Relaxed point defects in Ir3B2 (Fdd2)

Each is one defect in a periodic cell, named by the atoms that it adds and removes. Nearby atoms may have rearranged, and its site needn't be the most stable one. Unless it was free, the lattice is the bulk crystal's, which may come from another functional.

Au in place of one Ir atom (AuB32Ir47), relaxed in r2SCAN:
80
Lattice="-10.112 0 0 5.056 6.0423 -7.7756 -5.056 -6.0423 -7.7756" pbc="T T T"
Ir -5.056 0 -13.61
B -6.714 -0.976 -12.622
Ir -2.612 -0.994 -12.628
Ir -7.5 0.994 -12.628
B -3.398 0.976 -12.622
B -9.261 -2.043 -11.695
Ir -5.123 -2.027 -11.686
Ir 0 0 -11.681
Ir -4.989 2.027 -11.686
B -0.851 2.043 -11.695
Ir -2.532 -3.023 -10.687
Ir -7.654 -1.008 -10.698
B -1.656 -0.959 -10.691
B -8.456 0.959 -10.691
Ir -2.458 1.008 -10.698
Ir -7.58 3.023 -10.687
Ir -10.174 -2.015 -9.75
Ir 0.062 2.015 -9.75
B -10.98 -3.985 -9.732
Ir -5.012 -3.99 -9.746
B -4.183 -2.038 -9.735
Ir -5.056 0 -9.718
B -5.929 2.038 -9.735
Ir -5.1 3.99 -9.746
B 0.868 3.985 -9.732
Ir -12.576 -5.036 -8.759
B -6.724 -0.966 -8.751
Ir -2.584 -0.997 -8.761
Ir -7.528 0.997 -8.761
B -3.388 0.966 -8.751
Ir 2.464 5.036 -8.759
B -8.451 -5.086 -8.743
Ir -7.607 -3.04 -8.746
Ir -2.505 3.04 -8.746
B -1.661 5.086 -8.743
Ir -10.061 -4.019 -7.808
B -5.976 -3.901 -7.758
B -9.257 -2.047 -7.788
Ir -5.106 -2 -7.799
Ir 0 0 -7.775
Ir -5.006 2 -7.799
B -0.855 2.047 -7.788
B -4.136 3.901 -7.758
Ir -0.051 4.019 -7.808
B -13.413 -5.058 -6.776
Ir -7.549 -5.036 -6.786
Ir -12.631 -3.019 -6.791
Ir -7.648 -1.002 -6.823
B -1.658 -0.959 -6.803
B -8.454 0.959 -6.803
Ir -2.464 1.002 -6.823
Ir 2.519 3.019 -6.791
Ir -2.564 5.036 -6.786
B 3.3 5.058 -6.776
Ir -4.974 -4.024 -5.896
Ir -10.17 -2.02 -5.853
Ir 0.058 2.02 -5.853
Ir -5.138 4.024 -5.896
B -10.962 -3.991 -5.842
B -4.184 -2.041 -5.85
Ir -5.056 0 -5.82
B -5.928 2.041 -5.85
B 0.85 3.991 -5.842
B -6.719 -0.972 -4.859
Ir -2.59 -0.996 -4.877
Ir -7.522 0.996 -4.877
B -3.393 0.972 -4.859
Ir -7.567 -3.019 -4.847
Ir -2.545 3.019 -4.847
B -9.234 -2.044 -3.899
Ir -5.106 -2.032 -3.918
Ir 0 0 -3.88
Ir -5.006 2.032 -3.918
B -0.878 2.044 -3.899
Ir -7.646 -0.98 -2.926
B -1.658 -0.988 -2.923
B -8.454 0.988 -2.923
Ir -2.466 0.98 -2.926
Ir -5.056 0 -1.956
Au 0 0 -0.112
